Relaxed structures from a DFT study of Si2Cl6 adsorbed on bare Cu(111)

They can include metastable forms and reference structures, such as a clean host or a free molecule. Learned potentials proposed many of the starting structures, and made any amorphous part.

A slab (Cl6Cu64Si2), relaxed in r2SCAN+rVV10 with the first 32 atoms held:
72
Lattice="10.07 0 0 -5.035 8.7209 0 0 0 27" pbc="T T F"
Cu 0 1.454 5
Cu 2.518 1.454 5
Cu 5.035 1.454 5
Cu 7.553 1.454 5
Cu -1.259 3.634 5
Cu 1.259 3.634 5
Cu 3.776 3.634 5
Cu 6.294 3.634 5
Cu -2.518 5.814 5
Cu 0 5.814 5
Cu 2.518 5.814 5
Cu 5.035 5.814 5
Cu -3.776 7.994 5
Cu -1.259 7.994 5
Cu 1.259 7.994 5
Cu 3.776 7.994 5
Cu 1.259 0.727 7.056
Cu 3.776 0.727 7.056
Cu 6.294 0.727 7.056
Cu 8.811 0.727 7.056
Cu 0 2.907 7.056
Cu 2.518 2.907 7.056
Cu 5.035 2.907 7.056
Cu 7.553 2.907 7.056
Cu -1.259 5.087 7.056
Cu 1.259 5.087 7.056
Cu 3.776 5.087 7.056
Cu 6.294 5.087 7.056
Cu -2.518 7.267 7.056
Cu 0 7.267 7.056
Cu 2.518 7.267 7.056
Cu 5.035 7.267 7.056
Cu 2.48 0.021 9.098
Cu 4.993 0.023 9.095
Cu 7.518 0.024 9.098
Cu 10.031 0.022 9.098
Cu 1.219 2.201 9.091
Cu 3.736 2.203 9.094
Cu 6.257 2.202 9.098
Cu 8.772 2.201 9.099
Cu -0.038 4.384 9.1
Cu 2.479 4.38 9.094
Cu 4.996 4.382 9.093
Cu 7.514 4.383 9.095
Cu -1.296 6.563 9.106
Cu 1.219 6.558 9.095
Cu 3.739 6.564 9.096
Cu 6.256 6.563 9.095
Cu -0.047 1.482 11.127
Cu 2.465 1.486 11.122
Cu 4.982 1.486 11.117
Cu 7.503 1.483 11.136
Cu -1.309 3.661 11.123
Cu 1.212 3.655 11.122
Cu 3.728 3.662 11.128
Cu 6.244 3.667 11.124
Cu -2.57 5.84 11.126
Cu -0.046 5.84 11.141
Cu 2.472 5.837 11.117
Cu 4.99 5.838 11.124
Cu -3.827 8.021 11.123
Cu -1.309 8.026 11.138
Cu 1.209 8.021 11.103
Cu 3.729 8.02 11.134
Cl 0.243 5.563 14.221
Cl -1.415 8.447 14.245
Cl 6.909 1.604 14.252
Cl 3.533 7.44 14.281
Si 0.029 7.351 15.18
Si 2.075 8.53 15.2
Cl 7.661 0.149 17.129
Cl -0.556 6.996 17.095

A slab (Cl6Cu64Si2), relaxed in r2SCAN+rVV10 with the first 32 atoms held:
72
Lattice="10.07 0 0 -5.035 8.7209 0 0 0 27" pbc="T T F"
Cu 0 1.454 5
Cu 2.518 1.454 5
Cu 5.035 1.454 5
Cu 7.553 1.454 5
Cu -1.259 3.634 5
Cu 1.259 3.634 5
Cu 3.776 3.634 5
Cu 6.294 3.634 5
Cu -2.518 5.814 5
Cu 0 5.814 5
Cu 2.518 5.814 5
Cu 5.035 5.814 5
Cu -3.776 7.994 5
Cu -1.259 7.994 5
Cu 1.259 7.994 5
Cu 3.776 7.994 5
Cu 1.259 0.727 7.056
Cu 3.776 0.727 7.056
Cu 6.294 0.727 7.056
Cu 8.811 0.727 7.056
Cu 0 2.907 7.056
Cu 2.518 2.907 7.056
Cu 5.035 2.907 7.056
Cu 7.553 2.907 7.056
Cu -1.259 5.087 7.056
Cu 1.259 5.087 7.056
Cu 3.776 5.087 7.056
Cu 6.294 5.087 7.056
Cu -2.518 7.267 7.056
Cu 0 7.267 7.056
Cu 2.518 7.267 7.056
Cu 5.035 7.267 7.056
Cu 2.479 0.021 9.092
Cu 4.997 0.022 9.096
Cu 7.515 0.021 9.095
Cu 10.032 0.024 9.101
Cu 1.22 2.2 9.1
Cu 3.739 2.201 9.094
Cu 6.255 2.202 9.096
Cu 8.774 2.2 9.101
Cu -0.038 4.385 9.101
Cu 2.48 4.382 9.095
Cu 4.997 4.384 9.093
Cu 7.514 4.382 9.095
Cu -1.295 6.562 9.1
Cu 1.218 6.562 9.102
Cu 3.739 6.562 9.094
Cu 6.255 6.562 9.092
Cu -0.048 1.481 11.143
Cu 2.474 1.479 11.122
Cu 4.985 1.481 11.13
Cu 7.498 1.478 11.122
Cu -1.309 3.663 11.12
Cu 1.212 3.66 11.122
Cu 3.733 3.66 11.12
Cu 6.241 3.663 11.121
Cu -2.572 5.844 11.122
Cu -0.05 5.842 11.143
Cu 2.475 5.844 11.123
Cu 4.987 5.842 11.128
Cu -3.821 8.018 11.121
Cu -1.309 8.027 11.122
Cu 1.21 8.026 11.126
Cu 3.726 8.018 11.124
Cl 0.001 1.142 14.199
Cl -0.236 6.119 14.199
Cl 7.453 3.197 14.348
Cl 2.381 4.067 14.341
Si -0.842 2.701 15.215
Si 0.608 4.561 15.213
Cl -1.181 2.114 17.132
Cl 0.948 5.149 17.13

A slab (Cl6Cu64Si2), relaxed in r2SCAN+rVV10 with the first 32 atoms held:
72
Lattice="10.07 0 0 -5.035 8.7209 0 0 0 27" pbc="T T F"
Cu 0 1.454 5
Cu 2.518 1.454 5
Cu 5.035 1.454 5
Cu 7.553 1.454 5
Cu -1.259 3.634 5
Cu 1.259 3.634 5
Cu 3.776 3.634 5
Cu 6.294 3.634 5
Cu -2.518 5.814 5
Cu 0 5.814 5
Cu 2.518 5.814 5
Cu 5.035 5.814 5
Cu -3.776 7.994 5
Cu -1.259 7.994 5
Cu 1.259 7.994 5
Cu 3.776 7.994 5
Cu 1.259 0.727 7.056
Cu 3.776 0.727 7.056
Cu 6.294 0.727 7.056
Cu 8.811 0.727 7.056
Cu 0 2.907 7.056
Cu 2.518 2.907 7.056
Cu 5.035 2.907 7.056
Cu 7.553 2.907 7.056
Cu -1.259 5.087 7.056
Cu 1.259 5.087 7.056
Cu 3.776 5.087 7.056
Cu 6.294 5.087 7.056
Cu -2.518 7.267 7.056
Cu 0 7.267 7.056
Cu 2.518 7.267 7.056
Cu 5.035 7.267 7.056
Cu 2.477 0.023 9.106
Cu 4.998 0.022 9.096
Cu 7.515 0.024 9.093
Cu 10.033 0.021 9.1
Cu 1.222 2.202 9.1
Cu 3.738 2.202 9.099
Cu 6.257 2.203 9.096
Cu 8.772 2.203 9.094
Cu -0.039 4.381 9.094
Cu 2.48 4.382 9.097
Cu 4.999 4.381 9.093
Cu 7.515 4.381 9.096
Cu -1.296 6.562 9.096
Cu 1.221 6.562 9.096
Cu 3.739 6.562 9.097
Cu 6.255 6.563 9.1
Cu -0.054 1.485 11.119
Cu 2.471 1.484 11.137
Cu 4.992 1.483 11.123
Cu 7.505 1.482 11.129
Cu -1.307 3.661 11.129
Cu 1.209 3.667 11.123
Cu 3.731 3.667 11.122
Cu 6.246 3.661 11.129
Cu -2.564 5.837 11.124
Cu -0.047 5.838 11.122
Cu 2.469 5.842 11.131
Cu 4.984 5.837 11.123
Cu -3.826 8.02 11.138
Cu -1.303 8.02 11.123
Cu 1.215 8.023 11.122
Cu 3.722 8.021 11.123
Cl 2.407 2.016 14.213
Cl -0.178 7.418 14.249
Cl -4.33 7.87 14.194
Si 1.895 0.375 15.314
Si -1.211 7.944 15.927
Cl 0.886 0.962 16.978
Cl -1.738 6.273 16.959
Cl 4.977 0.43 17.088

A slab (Cl6Cu64Si2), relaxed in r2SCAN+rVV10 with the first 32 atoms held:
72
Lattice="10.07 0 0 -5.035 8.7209 0 0 0 27" pbc="T T F"
Cu 0 1.454 5
Cu 2.518 1.454 5
Cu 5.035 1.454 5
Cu 7.553 1.454 5
Cu -1.259 3.634 5
Cu 1.259 3.634 5
Cu 3.776 3.634 5
Cu 6.294 3.634 5
Cu -2.518 5.814 5
Cu 0 5.814 5
Cu 2.518 5.814 5
Cu 5.035 5.814 5
Cu -3.776 7.994 5
Cu -1.259 7.994 5
Cu 1.259 7.994 5
Cu 3.776 7.994 5
Cu 1.259 0.727 7.056
Cu 3.776 0.727 7.056
Cu 6.294 0.727 7.056
Cu 8.811 0.727 7.056
Cu 0 2.907 7.056
Cu 2.518 2.907 7.056
Cu 5.035 2.907 7.056
Cu 7.553 2.907 7.056
Cu -1.259 5.087 7.056
Cu 1.259 5.087 7.056
Cu 3.776 5.087 7.056
Cu 6.294 5.087 7.056
Cu -2.518 7.267 7.056
Cu 0 7.267 7.056
Cu 2.518 7.267 7.056
Cu 5.035 7.267 7.056
Cu 2.504 0.01 9.098
Cu 5.001 0.01 9.093
Cu 7.503 0.005 9.104
Cu 10.041 0.02 9.085
Cu 1.224 2.208 9.103
Cu 3.743 2.216 9.114
Cu 6.264 2.198 9.084
Cu 8.779 2.198 9.089
Cu -0.027 4.394 9.121
Cu 2.483 4.376 9.134
Cu 4.995 4.383 9.107
Cu 7.521 4.382 9.084
Cu 1.253 6.55 9.097
Cu -1.288 6.565 9.084
Cu 3.744 6.553 9.112
Cu 6.247 6.554 9.113
Cu -0.058 1.47 11.115
Cu 2.467 1.47 11.101
Cu 5.008 1.469 11.102
Cu 7.507 1.474 11.119
Cu -1.319 3.65 11.113
Cu 6.273 3.633 11.09
Cu -2.545 5.835 11.101
Cu -0.044 5.864 11.139
Cu -3.817 8.039 11.106
Cu 3.739 8.05 11.103
Cu 1.181 3.638 11.173
Cu 3.74 3.601 11.174
Cu 2.468 5.848 11.171
Cu 5.048 5.874 11.157
Cu -1.307 8.029 11.196
Cu 1.2 8.018 11.168
Cl 3.903 5.064 12.996
Si 0.097 7.073 13.157
Cl 0.876 3.495 13.886
Cl -1.511 8.206 13.976
Cl -2.286 4.473 14.084
Cl 1.761 7.826 14.194
Si -0.345 5.104 14.401
Cl -0.111 5.369 16.406

A slab (Cl6Cu64Si2), relaxed in r2SCAN+rVV10 with the first 32 atoms held:
72
Lattice="10.07 0 0 -5.035 8.7209 0 0 0 27" pbc="T T F"
Cu 0 1.454 5
Cu 2.518 1.454 5
Cu 5.035 1.454 5
Cu 7.553 1.454 5
Cu -1.259 3.634 5
Cu 1.259 3.634 5
Cu 3.776 3.634 5
Cu 6.294 3.634 5
Cu -2.518 5.814 5
Cu 0 5.814 5
Cu 2.518 5.814 5
Cu 5.035 5.814 5
Cu -3.776 7.994 5
Cu -1.259 7.994 5
Cu 1.259 7.994 5
Cu 3.776 7.994 5
Cu 1.259 0.727 7.056
Cu 3.776 0.727 7.056
Cu 6.294 0.727 7.056
Cu 8.811 0.727 7.056
Cu 0 2.907 7.056
Cu 2.518 2.907 7.056
Cu 5.035 2.907 7.056
Cu 7.553 2.907 7.056
Cu -1.259 5.087 7.056
Cu 1.259 5.087 7.056
Cu 3.776 5.087 7.056
Cu 6.294 5.087 7.056
Cu -2.518 7.267 7.056
Cu 0 7.267 7.056
Cu 2.518 7.267 7.056
Cu 5.035 7.267 7.056
Cu 2.486 0.015 9.086
Cu 4.998 0.013 9.13
Cu 7.513 0.018 9.104
Cu 10.057 0.011 9.102
Cu 1.226 2.211 9.105
Cu 3.749 2.208 9.113
Cu 6.259 2.195 9.098
Cu 8.776 2.195 9.087
Cu -0.022 4.371 9.111
Cu 2.483 4.377 9.108
Cu 4.991 4.371 9.103
Cu 7.523 4.399 9.1
Cu -1.285 6.553 9.058
Cu 1.238 6.563 9.122
Cu 3.736 6.554 9.104
Cu 6.267 6.565 9.093
Cu -0.057 1.474 11.113
Cu 2.467 1.452 11.086
Cu 7.515 1.489 11.118
Cu -1.315 3.648 11.12
Cu 6.265 3.662 11.108
Cu -0.062 5.838 11.09
Cu 5.021 5.85 11.093
Cu -1.312 7.999 11.128
Cu 3.749 8.032 11.1
Cu 4.998 1.485 11.158
Cu 1.188 3.629 11.169
Cu 3.764 3.657 11.155
Cu -2.557 5.854 11.152
Cu 2.497 5.864 11.151
Cu -3.821 8.021 11.206
Cu 1.228 8.028 11.185
Cl 2.445 4.4 13.005
Si -2.111 7.148 13.159
Cl 1.441 7.783 13.824
Cl 4.488 1.696 13.944
Cl -3.834 7.947 14.09
Cl -1.792 5.309 14.151
Si -0.484 8.389 14.348
Cl -0.622 8.183 16.369

A slab (Cl6Cu64Si2), relaxed in r2SCAN+rVV10 with the first 32 atoms held:
72
Lattice="10.07 0 0 -5.035 8.7209 0 0 0 27" pbc="T T F"
Cu 0 1.454 5
Cu 2.518 1.454 5
Cu 5.035 1.454 5
Cu 7.553 1.454 5
Cu -1.259 3.634 5
Cu 1.259 3.634 5
Cu 3.776 3.634 5
Cu 6.294 3.634 5
Cu -2.518 5.814 5
Cu 0 5.814 5
Cu 2.518 5.814 5
Cu 5.035 5.814 5
Cu -3.776 7.994 5
Cu -1.259 7.994 5
Cu 1.259 7.994 5
Cu 3.776 7.994 5
Cu 1.259 0.727 7.056
Cu 3.776 0.727 7.056
Cu 6.294 0.727 7.056
Cu 8.811 0.727 7.056
Cu 0 2.907 7.056
Cu 2.518 2.907 7.056
Cu 5.035 2.907 7.056
Cu 7.553 2.907 7.056
Cu -1.259 5.087 7.056
Cu 1.259 5.087 7.056
Cu 3.776 5.087 7.056
Cu 6.294 5.087 7.056
Cu -2.518 7.267 7.056
Cu 0 7.267 7.056
Cu 2.518 7.267 7.056
Cu 5.035 7.267 7.056
Cu 2.487 0.024 9.082
Cu 5.02 0.009 9.109
Cu 7.521 0.009 9.103
Cu 10.019 0.017 9.123
Cu 1.222 2.201 9.115
Cu 3.741 2.195 9.082
Cu 6.264 2.209 9.102
Cu 8.783 2.2 9.107
Cu -0.031 4.375 9.107
Cu 2.478 4.396 9.123
Cu 5.014 4.37 9.101
Cu 7.518 4.381 9.064
Cu -1.299 6.553 9.102
Cu 1.235 6.563 9.103
Cu 3.743 6.56 9.095
Cu 6.275 6.554 9.101
Cu 2.482 1.474 11.12
Cu 4.978 1.486 11.113
Cu 7.502 1.489 11.088
Cu 3.747 3.643 11.102
Cu -1.322 3.67 11.129
Cu -0.056 5.84 11.087
Cu 5.013 5.827 11.095
Cu -3.799 8.016 11.102
Cu -1.315 8.029 11.113
Cu -0.038 1.483 11.167
Cu 1.214 3.652 11.168
Cu 6.261 3.663 11.185
Cu -2.559 5.829 11.185
Cu 2.484 5.801 11.153
Cu 1.17 8.045 11.169
Cu 3.771 8.03 11.153
Cl 2.478 7.289 12.989
Si -2.356 4.263 13.158
Cl -0.396 1.232 13.933
Cl 1.254 4.087 13.928
Cl 6.114 3.272 14.118
Cl -2.296 6.153 14.107
Si -0.591 3.249 14.368
Cl -0.839 3.395 16.384

A slab (Cl6Cu64Si2), relaxed in rev-vdW-DF2 with the first 32 atoms held:
72
Lattice="10.204 0 0 -5.102 8.8369 0 0 0 27.3591" pbc="T T F"
Cu 0 1.473 5.066
Cu 2.551 1.473 5.066
Cu 5.102 1.473 5.066
Cu 7.653 1.473 5.066
Cu -1.276 3.682 5.066
Cu 1.276 3.682 5.066
Cu 3.826 3.682 5.066
Cu 6.378 3.682 5.066
Cu -2.551 5.891 5.066
Cu 0 5.891 5.066
Cu 2.551 5.891 5.066
Cu 5.102 5.891 5.066
Cu -3.826 8.1 5.066
Cu -1.276 8.1 5.066
Cu 1.276 8.1 5.066
Cu 3.826 8.1 5.066
Cu 1.276 0.737 7.15
Cu 3.826 0.737 7.15
Cu 6.378 0.737 7.15
Cu 8.928 0.737 7.15
Cu 0 2.946 7.15
Cu 2.551 2.946 7.15
Cu 5.102 2.946 7.15
Cu 7.653 2.946 7.15
Cu -1.276 5.155 7.15
Cu 1.276 5.155 7.15
Cu 3.826 5.155 7.15
Cu 6.378 5.155 7.15
Cu -2.551 7.364 7.15
Cu 0 7.364 7.15
Cu 2.552 7.364 7.15
Cu 5.102 7.364 7.15
Cu 2.517 0.02 9.216
Cu 5.065 0.021 9.213
Cu 7.622 0.021 9.216
Cu 10.17 0.02 9.217
Cu 1.241 2.228 9.212
Cu 3.791 2.23 9.214
Cu 6.345 2.229 9.216
Cu 8.894 2.228 9.218
Cu -0.034 4.438 9.217
Cu 2.517 4.436 9.214
Cu 5.067 4.437 9.214
Cu 7.619 4.438 9.215
Cu -1.309 6.648 9.221
Cu 1.241 6.644 9.213
Cu 3.794 6.648 9.215
Cu 6.344 6.647 9.215
Cu -0.04 1.497 11.277
Cu 2.507 1.499 11.274
Cu 5.058 1.5 11.269
Cu 7.61 1.497 11.281
Cu -1.318 3.706 11.275
Cu 1.235 3.702 11.273
Cu 3.785 3.706 11.279
Cu 6.335 3.71 11.275
Cu -2.595 5.915 11.278
Cu -0.04 5.914 11.281
Cu 2.512 5.912 11.268
Cu 5.063 5.912 11.274
Cu -3.868 8.124 11.275
Cu -1.318 8.127 11.28
Cu 1.234 8.124 11.255
Cu 3.786 8.123 11.278
Cl 7.16 1.637 14.529
Cl 0.406 5.698 14.523
Cl 3.709 7.563 14.549
Cl -1.249 8.608 14.549
Si 0.2 7.499 15.49
Si 2.261 8.671 15.491
Cl 7.947 0.179 17.423
Cl -0.384 7.146 17.42

A slab (Cl6Cu64Si2), relaxed in vdW-DF2 with the first 32 atoms held:
72
Lattice="10.6168 0 0 -5.3084 9.1944 0 0 0 28.4661" pbc="T T F"
Cu 0 1.533 5.271
Cu 2.655 1.533 5.271
Cu 5.308 1.533 5.271
Cu 7.963 1.533 5.271
Cu -1.327 3.831 5.271
Cu 1.327 3.831 5.271
Cu 3.981 3.831 5.271
Cu 6.636 3.831 5.271
Cu -2.655 6.13 5.271
Cu 0 6.13 5.271
Cu 2.655 6.13 5.271
Cu 5.308 6.13 5.271
Cu -3.981 8.428 5.271
Cu -1.327 8.428 5.271
Cu 1.327 8.428 5.271
Cu 3.981 8.428 5.271
Cu 1.327 0.766 7.439
Cu 3.981 0.766 7.439
Cu 6.636 0.766 7.439
Cu 9.289 0.766 7.439
Cu 0 3.065 7.439
Cu 2.655 3.065 7.439
Cu 5.308 3.065 7.439
Cu 7.963 3.065 7.439
Cu -1.327 5.363 7.439
Cu 1.327 5.363 7.439
Cu 3.981 5.363 7.439
Cu 6.636 5.363 7.439
Cu -2.655 7.662 7.439
Cu 0 7.662 7.439
Cu 2.655 7.662 7.439
Cu 5.308 7.662 7.439
Cu 2.629 0.014 9.588
Cu 5.282 0.015 9.583
Cu 7.942 0.015 9.585
Cu 10.594 0.015 9.588
Cu 1.303 2.312 9.586
Cu 3.956 2.314 9.587
Cu 6.612 2.314 9.587
Cu 9.267 2.313 9.589
Cu -0.024 4.61 9.589
Cu 2.631 4.609 9.588
Cu 5.284 4.611 9.588
Cu 7.939 4.611 9.588
Cu -1.352 6.909 9.59
Cu 1.303 6.906 9.583
Cu 3.959 6.91 9.587
Cu 6.612 6.91 9.588
Cu -0.024 1.547 11.746
Cu 2.628 1.549 11.742
Cu 5.282 1.549 11.733
Cu 7.938 1.548 11.738
Cu -1.352 3.845 11.744
Cu 1.303 3.843 11.743
Cu 3.957 3.845 11.748
Cu 6.611 3.848 11.742
Cu -2.68 6.144 11.744
Cu -0.023 6.143 11.74
Cu 2.632 6.141 11.735
Cu 5.286 6.143 11.744
Cu -4.007 8.442 11.744
Cu -1.352 8.445 11.739
Cu 1.302 8.442 11.717
Cu 3.958 8.442 11.74
Cl 7.229 1.665 15.288
Cl 0.331 6.006 15.293
Cl 3.631 7.945 15.298
Cl -1.379 8.92 15.277
Si 0.09 7.829 16.255
Si 2.156 9.041 16.26
Cl 8.057 0.202 18.211
Cl -0.519 7.482 18.203

A slab (Cl6Cu64Si2), relaxed in rev-vdW-DF2 with the first 32 atoms held:
72
Lattice="10.204 0 0 -5.102 8.8369 0 0 0 27.3591" pbc="T T F"
Cu 0 1.473 5.066
Cu 2.551 1.473 5.066
Cu 5.102 1.473 5.066
Cu 7.653 1.473 5.066
Cu -1.276 3.682 5.066
Cu 1.276 3.682 5.066
Cu 3.826 3.682 5.066
Cu 6.378 3.682 5.066
Cu -2.551 5.891 5.066
Cu 0 5.891 5.066
Cu 2.551 5.891 5.066
Cu 5.102 5.891 5.066
Cu -3.826 8.1 5.066
Cu -1.276 8.1 5.066
Cu 1.276 8.1 5.066
Cu 3.826 8.1 5.066
Cu 1.276 0.737 7.15
Cu 3.826 0.737 7.15
Cu 6.378 0.737 7.15
Cu 8.928 0.737 7.15
Cu 0 2.946 7.15
Cu 2.551 2.946 7.15
Cu 5.102 2.946 7.15
Cu 7.653 2.946 7.15
Cu -1.276 5.155 7.15
Cu 1.276 5.155 7.15
Cu 3.826 5.155 7.15
Cu 6.378 5.155 7.15
Cu -2.551 7.364 7.15
Cu 0 7.364 7.15
Cu 2.552 7.364 7.15
Cu 5.102 7.364 7.15
Cu 2.523 0.009 9.209
Cu 5.064 0.008 9.246
Cu 7.615 0.018 9.221
Cu 10.189 0.012 9.216
Cu 1.245 2.24 9.226
Cu 3.798 2.236 9.23
Cu 6.345 2.222 9.215
Cu 8.895 2.223 9.208
Cu -0.021 4.427 9.234
Cu 2.519 4.434 9.228
Cu 5.061 4.426 9.223
Cu 7.626 4.452 9.217
Cu -1.299 6.638 9.173
Cu 1.256 6.647 9.243
Cu 3.787 6.638 9.225
Cu 6.353 6.649 9.208
Cu 2.506 1.462 11.238
Cu -0.057 5.915 11.241
Cu 5.093 5.925 11.24
Cu 3.801 8.138 11.246
Cu -0.053 1.489 11.265
Cu 5.066 1.496 11.292
Cu 7.616 1.505 11.269
Cu -1.329 3.692 11.272
Cu 1.211 3.67 11.318
Cu 3.822 3.697 11.301
Cu 6.352 3.704 11.261
Cu -2.587 5.925 11.283
Cu 2.532 5.945 11.301
Cu -3.877 8.129 11.331
Cu -1.326 8.098 11.286
Cu 1.245 8.135 11.328
Cl 2.49 4.466 13.162
Si -2.002 7.086 13.334
Cl 1.498 7.991 14.033
Cl 4.399 1.645 14.197
Cl -1.487 5.256 14.294
Cl -3.8 7.709 14.283
Si -0.484 8.444 14.563
Cl -0.614 8.19 16.595

A slab (Cl6Cu64Si2), relaxed in vdW-DF2 with the first 32 atoms held:
72
Lattice="10.6168 0 0 -5.3084 9.1944 0 0 0 28.4661" pbc="T T F"
Cu 0 1.533 5.271
Cu 2.655 1.533 5.271
Cu 5.308 1.533 5.271
Cu 7.963 1.533 5.271
Cu -1.327 3.831 5.271
Cu 1.327 3.831 5.271
Cu 3.981 3.831 5.271
Cu 6.636 3.831 5.271
Cu -2.655 6.13 5.271
Cu 0 6.13 5.271
Cu 2.655 6.13 5.271
Cu 5.308 6.13 5.271
Cu -3.981 8.428 5.271
Cu -1.327 8.428 5.271
Cu 1.327 8.428 5.271
Cu 3.981 8.428 5.271
Cu 1.327 0.766 7.439
Cu 3.981 0.766 7.439
Cu 6.636 0.766 7.439
Cu 9.289 0.766 7.439
Cu 0 3.065 7.439
Cu 2.655 3.065 7.439
Cu 5.308 3.065 7.439
Cu 7.963 3.065 7.439
Cu -1.327 5.363 7.439
Cu 1.327 5.363 7.439
Cu 3.981 5.363 7.439
Cu 6.636 5.363 7.439
Cu -2.655 7.662 7.439
Cu 0 7.662 7.439
Cu 2.655 7.662 7.439
Cu 5.308 7.662 7.439
Cu 5.265 0 9.607
Cu 7.94 0.013 9.578
Cu 10.607 0.01 9.571
Cu 1.311 2.326 9.604
Cu 3.962 2.318 9.603
Cu 6.619 2.306 9.577
Cu 9.268 2.304 9.572
Cu 0 4.601 9.602
Cu 2.634 4.607 9.619
Cu 5.272 4.601 9.6
Cu 7.947 4.612 9.567
Cu -1.349 6.924 9.587
Cu 1.322 6.898 9.605
Cu 3.947 6.893 9.604
Cu 6.624 6.912 9.57
Cu -2.655 9.191 9.588
Cu -0.04 1.53 11.719
Cu 2.632 1.514 11.682
Cu 5.313 1.552 11.721
Cu 7.95 1.55 11.729
Cu -1.369 3.83 11.718
Cu 6.637 3.84 11.724
Cu -2.689 6.118 11.709
Cu -0.047 6.146 11.681
Cu 5.327 6.162 11.702
Cu -4.023 8.435 11.724
Cu 1.323 8.459 11.72
Cu 3.974 8.461 11.714
Cu 1.242 3.789 11.793
Cu 4.023 3.82 11.769
Cu 2.654 6.213 11.783
Cu -1.343 8.435 11.879
Cl 2.602 4.622 13.684
Si -1.562 8.232 14.204
Cl -1.482 6.224 14.948
Cl -3.374 9.046 15.002
Cl 5.471 2.158 15.088
Cl 1.991 8.505 15.073
Si 5.412 0.108 15.55
Cl -0.188 9.105 17.591
